Relaxed structures: amorphous Si33Ge26Se41

A learned potential made each cell by melting and quenching, and DFT then relaxed it at 0 K.

A cell of the glass, with its volume free (26 Ge, 41 Se and 33 Si atoms), relaxed in r2SCAN+rVV10:
100
Lattice="13.7046 0 0 0 13.7046 0 0 0 13.7046" pbc="T T T"
Si 11.907 2.451 0.071
Si 9.368 9.305 0.14
Se 5.089 1.939 0.184
Ge 5.463 9.5 0.183
Se 1.629 0.882 0.294
Se 13.107 7.759 0.51
Ge 3.711 7.745 0.638
Si 13.128 0.506 0.956
Se 12.908 4.225 1.097
Ge 11.172 10.627 1.092
Se 4.498 11.474 1.235
Ge 5.041 3.985 1.484
Si 7.459 9.376 1.536
Se 9.809 12.541 1.702
Se 2.589 3.952 1.893
Se 8.633 1.922 2.006
Ge 7.977 5.846 2.091
Si 2.647 1.483 2.253
Se 10.249 6.528 2.462
Si 8.137 11.304 2.688
Si 4.403 8.055 3.01
Ge 6.805 7.747 3.195
Si 4.092 10.385 3.214
Si 13.048 0.288 3.294
Si 8.036 3.774 3.277
Se 1.856 10.87 3.441
Ge 4.807 0.812 3.452
Ge 11.617 10.153 3.503
Ge 5.812 3.057 3.687
Ge 6.624 12.803 3.86
Se 12.96 8.18 3.977
Se 1.384 1.069 4.07
Si 2.474 4.749 4.104
Se 11.352 1.458 4.291
Se 0.298 4.239 4.54
Ge 9.334 10.27 4.504
Si 12.779 12.003 4.516
Si 9.807 6.389 4.705
Si 3.296 6.874 4.785
Si 8.318 8.16 5.005
Se 5.269 11.155 5.035
Si 4.338 3.992 5.297
Se 9.095 4.242 5.275
Ge 7.758 0.494 5.619
Si 11.826 7.064 5.631
Si 1.035 11.261 5.56
Si 11.306 13.327 5.719
Ge 4.004 0.459 5.92
Se 5.086 6.017 6.041
Ge 9.191 12.193 6.095
Si 13.556 5.68 6.24
Si 1.637 7.209 6.544
Si 1.98 13.034 6.877
Se 3.723 2.69 7.078
Se 7.462 8.478 7.063
Ge 0.731 9.387 7.075
Ge 11.941 8.709 7.388
Se 5.975 13.673 7.356
Se 0.642 1.14 7.521
Si 12.328 0.074 7.709
Se 12.966 4.471 8.122
Ge 9.457 9.289 8.242
Se 12.579 11.6 8.237
Ge 6.142 2.389 8.279
Se 8.845 11.588 8.398
Se 2.44 6.318 8.547
Se 10.683 1.163 8.869
Se 8.774 5.811 8.856
Ge 4.805 10.624 8.915
Se 2.579 12.216 8.977
Si 1.504 10.11 9.28
Si 0.368 5.962 9.461
Se 12.454 7.64 9.621
Ge 8.654 3.686 9.841
Ge 8.719 7.843 10.204
Se 3.29 9.219 10.35
Se 5.122 1.62 10.358
Ge 11.376 10.889 10.366
Se 6.36 8.239 10.454
Se 5.719 11.99 10.795
Ge 13.478 9.575 10.899
Si 11.181 0.85 11.074
Se 12.657 12.758 11.422
Se 12.55 2.569 11.571
Se 0.894 5.423 11.642
Se 4.482 4.96 11.711
Si 6.446 10.129 11.788
Si 5.745 3.063 11.988
Se 10.867 5.52 12.034
Se 9.253 0.581 12.225
Se 8.617 10.787 12.227
Ge 8.016 3.87 12.287
Ge 9.337 7.306 12.536
Ge 1.266 8.636 12.726
Si 12.816 5.839 13.134
Si 7.572 5.892 13.453
Se 1.206 11.072 13.522
Si 9.498 2.467 13.605
Si 5.238 5.947 13.652
Si 12.877 12.013 13.697

A cell of the glass, with its volume free (26 Ge, 41 Se and 33 Si atoms), relaxed in r2SCAN+rVV10:
100
Lattice="13.7125 0 0 0 13.7125 0 0 0 13.7125" pbc="T T T"
Se 6.524 5.882 0.221
Ge 6.69 11.77 0.498
Si 9.224 9.073 0.582
Si 13.349 5.415 0.747
Se 8.268 1.282 0.813
Se 9.199 11.368 0.994
Si 11.279 4.399 1.312
Si 11.257 8.269 1.328
Se 3.196 6.756 1.634
Ge 7.962 7.264 1.567
Si 11.673 2.086 1.719
Se 12.564 12.244 1.834
Se 4.064 0.575 1.916
Ge 4.139 3.002 1.938
Si 10.154 6.318 2.298
Se 1.167 9.486 2.287
Si 1.192 5.866 2.434
Ge 12.569 9.921 2.493
Si 9.768 0.967 2.584
Ge 1.868 3.588 2.703
Se 5.836 10.402 2.69
Ge 13.71 1.908 2.996
Ge 9.183 12.435 3.221
Se 5.929 3.855 3.284
Si 6.475 8.134 3.329
Si 4.315 7.063 3.647
Si 13.615 13.302 3.666
Si 6.971 11.971 4.092
Se 0.345 6.621 4.409
Si 1.294 8.712 4.437
Se 9.211 2.012 4.55
Se 10.168 5.848 4.521
Se 1.866 12.587 4.487
Se 5.845 0.152 4.73
Si 4.486 4.969 4.737
Ge 11.696 9.588 4.732
Se 12.927 3.175 4.918
Se 2.664 3.607 4.97
Se 3.51 8.724 5.019
Ge 10.658 11.733 5.049
Si 10.047 7.971 5.432
Ge 7.61 8.425 5.47
Ge 12.319 13.364 5.721
Si 11.227 1.873 5.77
Si 13.684 9.881 6.001
Si 7.303 10.724 6.044
Si 0.689 12.125 6.558
Se 6.971 3.431 6.787
Ge 5.267 5.261 7.049
Si 6.465 13.602 6.986
Se 9.312 11.34 7.078
Ge 12.351 5.253 7.4
Se 1.987 5.772 7.395
Se 5.64 11.45 7.447
Ge 6.544 7.38 7.464
Ge 8.856 0.109 7.618
Ge 10.908 7.321 7.596
Ge 10.763 3.311 7.715
Se 3.39 2.179 7.753
Si 5.554 1.87 8
Ge 13.139 8.641 8.002
Ge 8.607 4.35 8.389
Si 8.701 6.803 8.504
Se 2.978 9.142 8.47
Si 1.413 7.406 8.77
Ge 3.661 4.5 8.925
Se 2.568 12.864 9.158
Ge 5.538 8.783 9.439
Se 13.355 10.647 9.388
Si 1.88 10.768 9.731
Si 11.281 2.277 9.809
Ge 12.677 5.322 9.887
Se 7.948 13.362 9.894
Se 11.702 13.709 9.898
Se 5.791 2.526 10.215
Se 13.324 3.066 10.371
Si 7.649 3.804 10.563
Se 5.043 6.66 10.708
Si 0.807 6.597 10.857
Ge 8.813 7.207 10.859
Si 9.845 12.949 11.03
Se 10.523 10.766 11.18
Si 9.573 2.7 11.421
Si 3.054 12.823 11.398
Ge 10.945 6.129 11.52
Si 7 5.89 11.666
Se 2.578 10.66 11.917
Se 2.301 5.241 11.952
Ge 8.731 9.392 11.994
Se 0.15 8.436 12.057
Se 5.158 13.384 12.109
Se 6.571 10.314 12.198
Se 1.838 0.675 12.527
Si 9.775 0.844 12.799
Se 9.951 4.442 13.013
Ge 12.308 7.166 13.248
Se 4.671 3.195 13.33
Se 0.859 3.867 13.322
Si 3.91 1.052 13.417
Se 11.986 1.148 13.374

A cell of the glass, with its volume free (26 Ge, 41 Se and 33 Si atoms), relaxed in r2SCAN+rVV10:
100
Lattice="13.5482 0 0 0 13.5482 0 0 0 13.5482" pbc="T T T"
Se 7.734 2.657 0.381
Se 11.474 10.443 0.647
Ge 7.063 12.257 0.581
Si 4.092 1.392 0.703
Si 2.959 3.522 0.858
Ge 5.741 8.436 0.976
Ge 5.052 10.812 1.081
Se 4.728 4.954 1.629
Se 1.242 12.447 1.629
Si 7.99 7.332 1.743
Ge 12.95 4.763 1.82
Se 10.437 6.79 1.939
Se 1.317 3.104 2.314
Si 4.129 7.291 2.271
Se 1.923 7.606 2.277
Ge 12.432 13.336 2.264
Se 11.171 3.145 2.502
Ge 8.547 12.142 2.79
Si 4.52 0.666 2.904
Se 8.601 9.254 3.068
Si 4.63 11.868 3.141
Se 8.498 1.333 3.38
Si 7.216 6.105 3.598
Ge 5.817 4.155 3.689
Se 12.187 11.194 3.654
Si 6.3 1.817 3.994
Ge 1.87 5.952 4.144
Se 12.914 5.976 4.137
Si 5.45 7.562 4.214
Si 6.6 11.769 4.375
Se 3.023 1.253 4.514
Se 13.207 0.89 4.59
Si 11.611 2.6 4.626
Si 6.82 9.452 4.564
Se 2.997 11.079 4.694
Se 8.929 5.922 5.099
Si 9.663 1.545 5.427
Si 12.219 12.507 5.468
Si 12.623 4.394 5.821
Si 5.1 4.689 5.923
Si 3.546 13.007 5.871
Ge 2.027 7.462 6.14
Ge 4.42 6.982 6.269
Si 6.257 1.59 6.386
Ge 0.706 11.558 6.433
Si 5.853 12.833 6.38
Se 10.114 13.02 6.351
Ge 7.414 4.868 6.642
Se 1.04 3.693 6.73
Se 7.6 9.114 6.725
Ge 8.313 2.615 7.108
Se 11.162 9.444 7.125
Se 4.572 2.905 7.294
Se 11.285 5.436 7.404
Se 1.996 13.269 7.509
Ge 1.23 9.334 7.575
Si 1.425 5.779 7.714
Si 5.979 7.874 7.828
Si 6.051 11.79 8.485
Se 6.927 5.979 8.749
Si 12.695 8.631 8.687
Si 12.959 6.187 8.794
Se 11.751 1.699 8.862
Ge 4.966 9.702 9.116
Ge 9.898 10.151 9.06
Ge 9.533 2.533 9.264
Se 3.021 5.637 9.344
Se 2.587 9.815 9.448
Ge 8.136 11.803 9.704
Se 8.971 8.121 9.819
Se 4.834 13.251 9.87
Se 0.251 12.94 10.229
Ge 8.658 0.545 10.316
Se 2.57 2.213 10.254
Se 11.995 10.172 10.432
Se 13.121 4.702 10.538
Ge 9.649 4.655 10.634
Se 5.767 3.401 10.684
Si 1.822 4.308 10.772
Si 12.097 0.794 10.908
Ge 6.385 1.111 11.094
Si 5.228 9.999 11.47
Si 1.378 0.812 11.609
Se 10.266 0.052 12.049
Ge 7.598 4.227 11.992
Si 8.734 8.802 11.995
Ge 7.449 10.885 11.975
Se 5.139 7.839 12.234
Se 12.197 7.214 12.322
Si 11.023 9.137 12.451
Se 13.214 1.905 12.617
Se 10.677 3.871 12.838
Se 2.406 5.107 12.834
Si 3.501 10.979 12.818
Ge 8.161 6.623 12.965
Se 1.754 9.526 12.96
Ge 0.048 11.374 13.129
Ge 2.665 13.236 13.293
Si 6.256 0.969 13.449
Si 10.472 6.063 13.355

A cell of the glass, with its volume free (26 Ge, 41 Se and 33 Si atoms), relaxed in r2SCAN+rVV10:
100
Lattice="13.7154 0 0 0 13.7154 0 0 0 13.7154" pbc="T T T"
Si 10.98 5.814 0.016
Se 4.784 9.428 0.104
Se 0.7 13.279 0.324
Si 0.65 4.511 0.476
Se 5.119 2.627 0.588
Se 11.049 9.442 0.801
Ge 2.439 11.74 0.877
Se 1.405 9.662 1.219
Si 6.554 10.155 1.412
Se 1.433 2.622 1.458
Si 7.051 7.853 1.509
Se 0.741 6.332 1.806
Si 10.823 7.37 1.852
Si 9.952 12.789 2.069
Se 8.314 0.688 2.169
Se 5.076 6.927 2.259
Se 11.977 13.587 2.686
Ge 3.842 12.227 2.803
Se 8.772 7.143 2.866
Se 7.104 3.864 3.034
Se 3.543 0.744 3.17
Ge 11.035 4.144 3.179
Se 9.399 10.994 3.438
Si 6.045 11.423 3.441
Ge 13.33 5.281 3.677
Si 5.739 5.488 3.908
Se 11.983 7.536 3.953
Ge 7.172 13.549 4.099
Se 3.647 4.543 4.226
Se 2.323 8.866 4.578
Ge 6.505 2.197 4.703
Si 11.124 0.158 4.806
Se 0.376 11.936 4.838
Se 0.863 2.123 4.917
Ge 10.682 2.465 4.956
Ge 10.668 5.644 5.138
Si 9.176 12.556 5.155
Ge 7.861 8.892 5.45
Se 5.894 10.434 5.482
Ge 2.951 0.838 5.633
Si 4.404 2.869 5.65
Ge 6.701 6.667 5.798
Ge 8.469 2.767 5.947
Ge 1.054 5.18 5.864
Si 1.35 10.311 6.088
Si 1.693 7.51 6.322
Si 12.798 13.187 6.333
Ge 8.567 5.211 6.495
Si 13.642 1.64 6.943
Si 11.791 3.06 6.991
Se 12.45 5.303 6.989
Se 0.055 8.847 7.275
Se 2.829 11.377 7.443
Ge 9.514 11.58 7.358
Si 8.695 9.299 7.735
Si 4.652 3.862 7.755
Ge 5.413 6.163 7.82
Si 2.262 4.179 7.93
Se 11.885 11.775 7.88
Ge 8.302 1.772 8.15
Ge 3.306 7.385 8.057
Se 10.379 7.797 8.282
Se 4.893 0.266 8.698
Se 1.42 2.145 8.652
Si 8.964 5.988 8.742
Si 10.376 2.797 8.848
Si 6.037 2.267 8.968
Se 5.8 10.493 9.043
Ge 8.593 13.18 9.012
Ge 3.341 9.689 9.082
Se 1.853 5.932 9.381
Si 6.881 6.811 9.619
Si 7.547 9.064 9.748
Si 6.374 12.654 9.872
Se 11.798 1.446 10.028
Se 10.13 4.628 10.154
Se 1.008 12.253 10.328
Se 11.474 10.095 10.596
Si 10.22 -0.001 10.749
Se 6.613 2.725 11.125
Ge 2.274 10.399 11.204
Se 5.863 6.293 11.644
Se 3.096 1.246 11.813
Se 11.736 6.94 11.917
Ge 11.454 12.075 11.924
Si 8.301 9.088 12.002
Si 10.607 8.866 12.273
Ge 6.044 12.725 12.266
Si 5.303 1.355 12.409
Si 0.044 11.852 12.396
Se 2.264 4.797 12.6
Se 9.195 0.802 12.662
Ge 0.46 9.408 12.705
Ge 3.996 11.422 12.695
Si 7.519 7.114 13.033
Ge 7.737 11.127 13.279
Se 8.791 5.177 13.388
Si 2.98 2.81 13.498
Si 9.72 12.412 13.524
Se 12.211 3.873 13.615

A cell of the glass, with its volume free (26 Ge, 41 Se and 33 Si atoms), relaxed in r2SCAN+rVV10:
100
Lattice="13.7753 0 0 0 13.7753 0 0 0 13.7753" pbc="T T T"
Si 9.921 12.504 0.035
Ge 11.965 0.01 0.402
Si 8.389 0.484 0.441
Se 1.959 0.315 0.547
Si 2.996 11.976 0.486
Si 5.997 0.368 0.597
Ge 0.08 4.867 0.57
Ge 12.565 2.527 0.807
Se 12.019 6.45 0.953
Ge 9.431 10.467 1.255
Si 8.555 5.922 1.995
Si 0.024 13.396 1.953
Se 13.159 9.676 2.362
Se 7.426 11.176 2.447
Ge 8.806 1.707 2.516
Se 2.968 10.889 2.462
Se 7.492 3.863 2.562
Si 1.339 4.969 2.687
Se 5.222 0.177 2.804
Ge 10.974 2.866 2.756
Se 3.069 6.453 2.759
Se 7.048 7.441 2.781
Si 11.149 10.622 2.99
Si 0.754 11.41 3.026
Ge 4.659 2.669 3.204
Ge 2.141 2.798 3.458
Se 11.161 12.881 3.51
Si 0.403 1.169 3.677
Ge 9.727 4.781 3.685
Ge 7.237 0.752 4.215
Se 13.716 5.92 4.44
Ge 12.327 2.336 4.71
Si 7.946 10.843 4.657
Ge 2.233 7.128 4.977
Si 7.707 7.536 4.977
Si 10.109 9.97 4.952
Se 10.014 7.712 5.115
Se 0.893 11.478 5.325
Se 5.768 2.22 5.526
Si 0.639 13.752 5.704
Se 6.59 9.359 5.756
Ge 1.961 3.091 5.912
Si 13.531 4.081 5.87
Ge 7.831 12.874 5.935
Ge 10.4 12.982 5.958
Si 9.132 4.711 6.118
Se 3.353 5.118 6.248
Se 7.044 5.71 6.172
Se 8.952 2.462 6.545
Ge 12.245 0.728 6.595
Se 11.046 10.854 6.813
Se 3.843 13.352 7.088
Ge 6.2 0.544 7.487
Ge 1.833 1.151 7.554
Si 12.457 4.404 7.921
Si 10.4 5.583 7.915
Se 4.49 7.853 7.885
Si 2.942 6.202 8.283
Se 0.969 7.305 8.375
Ge 11.051 7.868 8.542
Si 12.103 2.178 8.613
Ge 9.735 2.344 8.853
Se 1.899 10.644 8.915
Si 3.492 12.265 9.119
Se 9.03 9.019 9.395
Si 3.778 9.404 9.395
Se 5.381 11.019 9.421
Se 9.291 4.537 9.656
Ge 13.56 5.651 9.676
Se 3.409 4.681 9.899
Se 6.331 2.213 10.217
Se 11.865 12.492 10.321
Se 8.145 12.673 10.28
Se 6.605 6.488 10.423
Si 8.381 1.164 10.453
Se 3.006 0.148 10.645
Ge 11.714 6.872 10.754
Ge 12.608 2.165 11.035
Si 1.473 4.879 11.136
Si 10.046 9.605 11.329
Se 3.397 8.42 11.4
Si 9.958 11.943 11.513
Se 12.249 9.059 11.687
Se 1.05 2.75 11.804
Si 12.871 13.745 11.94
Si 5.496 7.747 11.972
Si 1.368 13.176 12.108
Si 6.847 3.095 12.289
Si 6.903 5.416 12.407
Si 8.943 2.067 12.567
Ge 11.089 3.264 12.721
Se 6.624 9.58 12.674
Si 11.055 5.677 12.783
Se 1.592 10.997 12.758
Se 1.568 6.246 12.93
Ge 8.83 8.775 13.227
Se 5.054 12.331 13.324
Ge 8.87 6.307 13.427
Se 5.145 2.424 13.723
Se 5.181 6.238 13.667

A cell of the glass, with its volume free (26 Ge, 41 Se and 33 Si atoms), relaxed in r2SCAN+rVV10:
100
Lattice="13.6588 0 0 0 13.6588 0 0 0 13.6588" pbc="T T T"
Se 9.825 13.027 0.191
Si 3.819 4.964 0.33
Ge 7.066 10.859 0.316
Ge 0.1 12.201 0.543
Se 0.726 9.76 0.617
Si 9.463 10.77 0.663
Si 3.829 2.768 1.104
Ge 1.591 1.944 1.515
Ge 11.299 7.114 1.508
Si 4 8.149 1.547
Ge 2.1 13.159 1.628
Se 10.679 2.455 1.711
Se 6.765 12.743 1.844
Si 5.999 9.303 1.895
Ge 12.884 5.237 1.978
Si 12.843 8.86 2.131
Si 10.454 0.227 2.251
Si 3.518 5.957 2.383
Ge 2.321 9.501 2.542
Si 12.439 12.724 2.516
Se 7.202 5.455 2.733
Se 5.13 2.572 2.994
Si 9.829 10.271 2.978
Si 7.311 7.726 3.087
Si 9.623 7.945 3.06
Ge 5.435 11.278 3.18
Si 3.073 11.649 3.273
Si 11.896 3.579 3.363
Ge 1.295 5.736 3.369
Si 12.052 10.62 3.389
Ge 0.277 2.21 3.622
Si 5.17 4.817 3.58
Ge 0.736 8.044 3.698
Se 9.191 0.258 4.159
Se 13.597 13.605 4.262
Ge 8.836 11.585 4.741
Se 4.025 8.276 4.821
Se 10.861 7.329 4.909
Si 10.83 4.931 5.167
Si 6.616 10.863 5.22
Ge 6.488 8.443 5.253
Se 1.715 2.571 5.48
Se 2.669 11.934 5.521
Si 1.251 4.797 5.642
Se 12.649 10.605 5.613
Si 5.278 4.931 5.939
Si 0.425 8.83 5.878
Si 2.627 9.71 6.026
Se 5.983 2.807 6.517
Ge 7.009 6.491 6.663
Ge 12.687 5.182 6.751
Si 3.179 5.381 6.931
Se 9.697 11.272 6.958
Se 11.75 1.338 7.072
Ge 9.542 5.929 7.077
Se 5.94 11.873 7.186
Si 13.17 7.432 7.657
Ge 8.26 12.915 8.102
Si 11.736 3.356 8.19
Se 3.293 9.564 8.171
Si 2.981 7.266 8.34
Se 1.311 0.205 8.401
Se 9.349 3.595 8.415
Si 5.135 2.863 8.624
Se 3.017 3.777 8.622
Se 11.586 8.642 8.695
Ge 6.481 7.539 8.843
Ge 13.188 10.711 8.854
Si 12.885 0.757 8.984
Ge 6.277 10.128 8.977
Se 5.129 0.677 9.298
Se 1.002 6.881 9.36
Se 8.669 7.392 9.875
Se 4.497 6.981 10.039
Se 6.233 4.184 10.138
Se 8.234 11.211 10.148
Se 12.637 2.719 10.19
Se 11.854 12.698 10.189
Si 8.326 3.385 10.513
Ge 2.384 13.342 10.576
Se 4.778 10.763 10.721
Se 0.573 10.126 10.988
Se 8.414 1.243 11.272
Ge 6.113 0.574 11.544
Se 2.481 2.057 11.631
Si 6.545 11.787 11.734
Ge 0.274 12.406 11.654
Se 12.443 6.08 11.759
Si 8.881 6.719 12.049
Se 8.982 4.438 12.4
Ge 5.457 6.328 12.586
Si 10.945 7.438 12.848
Se 10.992 9.834 12.784
Se 1.929 5.782 12.89
Si 4.193 1.215 13.02
Ge 0.233 1.955 13.038
Se 3.937 8.285 12.964
Ge 13.611 4.525 13.367
Se 7.47 7.641 13.513
Se 3.683 12.68 13.478
